Relaxed surfaces of ZnAgGaSe3 (I-42d)

Miller indices refer to the conventional cell with roughly a = 5.9 Å, c = 33.5 Å. A slab's termination, or an adsorbate's site, needn't be the most stable one. Unless it was free, the lattice is the bulk crystal's, which may come from another functional.

A (110) slab (12 Ag, 12 Ga, 36 Se and 12 Zn atoms), relaxed in r2SCAN:
72
Lattice="8.3095 0 0 -4.1548 16.7646 0 0 0 25.0894" pbc="T T F"
Se -2.316 12.524 6.694
Se 6.288 1.062 6.817
Se 6.46 7.001 7.3
Se 1.966 7.139 7.265
Se 2.116 12.793 7.424
Se 2.112 1.302 7.469
Ga 4.179 11.667 7.812
Zn 4.34 0.305 7.912
Ag 4.171 5.986 7.892
Ag -0.233 11.613 7.853
Zn 8.196 0.251 7.962
Ga 0.114 5.933 7.987
Ag -2.127 13.666 9.029
Ag 6.182 2.299 9.092
Se 4.193 9.735 9.199
Se 0.035 3.966 9.303
Zn -2.042 8.358 9.302
Ga 2.119 2.689 9.436
Zn 2.101 8.387 9.35
Ga 2.001 13.975 9.515
Se 4.145 4.009 9.571
Se 0.004 9.719 9.615
Se -0.004 15.318 9.551
Se 4.069 15.265 9.641
Se 2.044 1.295 11.435
Ag -0.024 5.601 11.384
Se 2.229 6.969 11.41
Se 6.079 7.021 11.393
Ga 4.179 5.509 11.502
Ag 4.203 11.107 11.454
Se 1.99 12.541 11.487
Se -1.94 12.592 11.536
Se 6.246 1.273 11.589
Ga 0.007 11.142 11.581
Zn -0.033 16.705 11.612
Zn 4.162 16.683 11.641
Zn 2.084 8.301 13.448
Ga 6.239 2.76 13.508
Zn 6.199 8.323 13.478
Se 0.014 9.655 13.5
Ag 2.125 2.724 13.635
Se -0.087 4.158 13.603
Se 4.293 4.209 13.553
Ga -2.054 13.891 13.587
Se 4.122 9.678 13.655
Ag 2.053 13.983 13.706
Se -0.153 15.403 13.697
Se 4.307 15.351 13.68
Se 1.991 6.882 15.448
Se 6.236 1.337 15.474
Se 6.228 6.936 15.539
Se -2.087 12.391 15.518
Ga -0.076 5.593 15.574
Zn 0.024 0.004 15.739
Ga 4.196 11.071 15.653
Se 2.113 12.348 15.786
Zn 0.036 16.74 15.788
Se 2.116 1.352 15.891
Ag -0.05 10.682 15.997
Ag 4.105 5.284 16.06
Zn 1.964 8.633 17.127
Ga 2.191 14.316 17.103
Ag 5.999 3.231 17.237
Zn -1.892 8.687 17.177
Ag -2.061 14.368 17.198
Ga 2.101 3.284 17.277
Se 4.19 9.685 17.621
Se 0.038 4.411 17.665
Se 0.228 15.384 17.789
Se 4.044 15.521 17.825
Se 0.056 9.444 18.272
Se 3.916 4.141 18.395

A (105) slab (12 Ag, 12 Ga, 36 Se and 12 Zn atoms), relaxed in r2SCAN with the first 26 atoms held:
72
Lattice="5.8757 0 0 -2.9379 22.2896 0 0 0 27.3641" pbc="T T F"
Se 4.501 8.78 11.326
Ag 2.938 6.705 11.619
Se 4.532 4.617 11.743
Ag 2.938 2.528 11.866
Se 4.501 0.453 12.16
Zn 0 20.85 12.295
Se 1.349 18.816 12.591
Ga 0 16.804 12.656
Se 1.469 14.876 12.753
Ag 0 12.705 12.971
Se 1.588 10.647 13.245
Zn 0 8.737 13.4
Se 1.375 6.686 13.715
Ga 0 4.691 13.761
Se 1.344 2.68 13.952
Ga 0 0.67 14.143
Se -1.563 20.964 14.189
Zn 2.938 18.914 14.505
Se -1.349 17.004 14.659
Ag 2.938 14.945 14.934
Ga 2.938 10.847 15.248
Se -1.469 12.775 15.151
Se 4.287 8.835 15.313
Zn 2.938 6.801 15.609
Se 4.501 4.908 15.745
Ag 2.938 2.833 16.039
Se -0.886 8.504 7.043
Se 4.485 4.298 7.739
Ag 3.054 9.762 7.836
Se 1.384 18.828 7.818
Ag 3.373 6.691 7.926
Se 4.472 0.372 8.123
Zn 3.329 2.435 8.599
Se 1.671 14.516 8.741
Ga 0.408 20.679 8.74
Ag 0.448 16.799 9.043
Ga -0.082 8.542 9.267
Se 1.309 10.594 9.368
Se 1.34 6.569 9.526
Ga -0.052 4.588 9.665
Zn 0.313 12.824 9.653
Se 1.31 2.538 9.823
Zn 0.055 0.456 10.115
Ag 2.499 18.746 10.182
Se -1.408 20.749 10.268
Se -1.535 16.76 10.744
Ga 2.903 14.806 10.765
Se -1.676 12.736 10.955
Zn 2.933 10.614 11.201
Se 4.539 0.704 16.142
Se 1.506 19.009 16.5
Ag -0.255 21.115 16.47
Zn 0.027 17.036 16.715
Se 1.289 14.969 16.948
Ga -0.034 12.884 17.141
Se 1.422 10.946 17.183
Se 1.523 6.911 17.634
Ag -0.399 8.951 17.71
Zn 0.055 4.901 17.803
Ga 3.313 19.185 18.002
Se 1.283 2.819 18.074
Zn 3.333 15.057 18.185
Ga 5.756 0.782 18.276
Se -1.453 17.207 18.687
Se -1.552 21.152 18.733
Ag 3.437 10.933 18.875
Se -1.29 13.268 19.126
Ga 3.341 6.99 19.159
Zn 3.324 2.915 19.312
Se 4.451 4.997 19.777
Se 4.248 0.904 20.036
Se 4.327 8.853 20.056

A (106) slab (24 Ag, 24 Ga, 72 Se and 24 Zn atoms), relaxed in r2SCAN with the first 48 atoms held:
144
Lattice="5.8757 0 0 0 48.6525 0 0 0 24.7784" pbc="T T F"
Se 1.375 5.719 11.249
Ag 0 19.802 11.31
Se 1.469 21.983 11.291
Ag 0 31.965 11.31
Se 1.563 38.24 11.34
Se 1.349 42.19 11.267
Se 1.588 1.732 11.357
Zn 0 3.648 11.377
Ga 0 7.71 11.385
Se 1.344 9.729 11.377
Ga 0 11.749 11.369
Zn 0 15.811 11.377
Se 1.588 17.727 11.397
Ga 0 23.912 11.369
Zn 0 27.974 11.377
Se 1.563 29.872 11.414
Se 1.594 34.056 11.377
Ag 0 36.147 11.444
Zn 0 40.137 11.377
Ga 0 44.199 11.385
Ag 0 48.31 11.444
Se 1.375 13.74 11.505
Se 1.349 25.922 11.487
Se 1.469 46.128 11.463
Ag 2.938 5.51 13.335
Se 4.287 15.735 13.291
Se 4.312 27.916 13.274
Ag 2.938 41.999 13.335
Se 4.407 44.181 13.315
Zn 2.938 1.519 13.402
Se 4.501 3.417 13.439
Se 4.532 7.601 13.402
Se 4.501 11.785 13.364
Zn 2.938 13.682 13.402
Ga 2.938 17.744 13.409
Se 4.526 23.93 13.382
Zn 2.938 25.845 13.402
Ga 2.938 29.907 13.409
Se 4.281 31.927 13.402
Ga 2.938 33.947 13.394
Zn 2.938 38.008 13.402
Se 4.526 39.924 13.421
Ga 2.938 46.11 13.394
Ag 2.938 9.691 13.468
Se 4.407 19.673 13.488
Ag 2.938 21.855 13.468
Se 4.312 35.938 13.529
Se 4.287 48.119 13.512
Se 1.368 26.261 6.755
Se 1.261 9.938 6.857
Se 1.262 13.868 6.924
Se 1.155 46.46 6.945
Se 1.78 6.095 7.091
Se 1.822 42.577 7.14
Se 1.796 38.327 7.169
Se 1.649 21.806 7.279
Se 1.561 34.003 7.336
Se 1.607 1.652 7.356
Se 1.492 17.836 7.354
Se 1.52 30.075 7.398
Ag 0.494 3.985 7.792
Ga 0.318 11.799 7.799
Ag 0.476 24.099 7.752
Ga 0.414 28.05 7.837
Ag 0.408 36.328 7.819
Ag 0.49 40.482 7.825
Zn 0.409 7.805 7.886
Ga 0.394 15.827 7.918
Zn 0.457 44.325 7.88
Ga 0.326 48.382 7.936
Zn 0.391 19.951 8.051
Zn 0.379 32.124 8.063
Ag 2.67 9.705 9.072
Ag 2.537 26.014 9.073
Ag 2.684 46.197 9.06
Zn 2.83 5.722 9.225
Ag 2.634 13.828 9.196
Ga 2.86 38.267 9.236
Zn 2.903 42.219 9.244
Se 4.23 19.935 9.295
Ga 2.9 22.035 9.295
Se 4.24 32.128 9.295
Ga 2.87 34.245 9.292
Se 4.288 48.38 9.316
Ga 2.964 1.78 9.357
Se 4.33 3.772 9.409
Se 4.432 7.742 9.421
Se 4.457 11.844 9.383
Se 4.429 15.864 9.374
Zn 2.96 17.87 9.355
Se 4.349 23.97 9.443
Se 4.462 28 9.367
Zn 3.013 30.048 9.356
Se 4.241 36.187 9.367
Se 4.48 44.238 9.412
Se 4.346 40.195 9.459
Se 1.408 1.461 15.319
Se 1.412 17.686 15.336
Se 1.304 5.469 15.411
Zn 0.075 11.608 15.423
Se 1.524 13.657 15.411
Zn 0.022 23.786 15.424
Se 1.491 25.793 15.404
Se 1.519 29.812 15.396
Se 1.494 33.914 15.358
Se 1.392 37.884 15.37
Ga 0.026 39.877 15.421
Se 1.543 46.071 15.367
Ga 5.798 3.389 15.543
Ga 5.808 7.411 15.486
Se 1.303 9.528 15.483
Ga 5.838 19.621 15.484
Se 1.292 21.722 15.483
Se 1.35 41.929 15.463
Zn 5.841 48.09 15.534
Ag 5.572 27.828 15.583
Zn 5.768 35.935 15.554
Ag 5.474 15.642 15.705
Ag 5.608 31.951 15.706
Ag 5.622 44.112 15.719
Zn 3.317 9.533 16.715
Zn 3.329 21.706 16.728
Ga 3.264 41.926 16.842
Ga 3.352 13.606 16.942
Ga 3.332 25.829 16.861
Zn 3.347 33.852 16.893
Zn 3.395 45.984 16.898
Ag 3.428 1.174 16.953
Ag 3.345 5.328 16.96
Ag 3.414 17.558 17.026
Ga 3.256 29.857 16.98
Ag 3.432 37.672 16.987
Se 4.499 7.653 17.443
Se 4.458 11.581 17.38
Se 4.43 23.82 17.424
Se 4.545 40.004 17.422
Se 4.587 19.85 17.499
Se 4.734 3.329 17.609
Se 4.759 47.732 17.638
Se 4.717 35.562 17.687
Se 4.093 43.848 17.833
Se 4.2 27.789 17.855
Se 4.199 31.718 17.922
Se 4.306 15.395 18.024

A (001) slab (4 Ag, 4 Ga, 12 Se and 4 Zn atoms), relaxed in r2SCAN with the first 10 atoms held:
24
Lattice="5.8757 0 0 0 5.8757 0 0 0 31.1646" pbc="T T F"
Ga 2.938 0 12.777
Ag 0 2.938 12.881
Se 1.588 1.375 14.248
Se 4.287 4.501 14.248
Zn 0 0 15.582
Zn 2.938 2.938 15.582
Se 4.501 1.588 16.917
Se 1.375 4.287 16.917
Ag 2.938 0 18.284
Ga 0 2.938 18.387
Zn 0 2.938 8.431
Se 1.411 1.189 8.456
Se 4.465 4.687 8.456
Ag 2.938 2.938 9.741
Ga 0 0 10.048
Se 4.383 1.374 11.388
Se 1.493 4.502 11.388
Se 1.363 1.507 19.785
Se 4.513 4.369 19.785
Ga 0 0 21.131
Ag 2.938 2.938 21.453
Zn 0 2.938 22.545
Se 4.445 1.165 22.705
Se 1.431 4.711 22.705
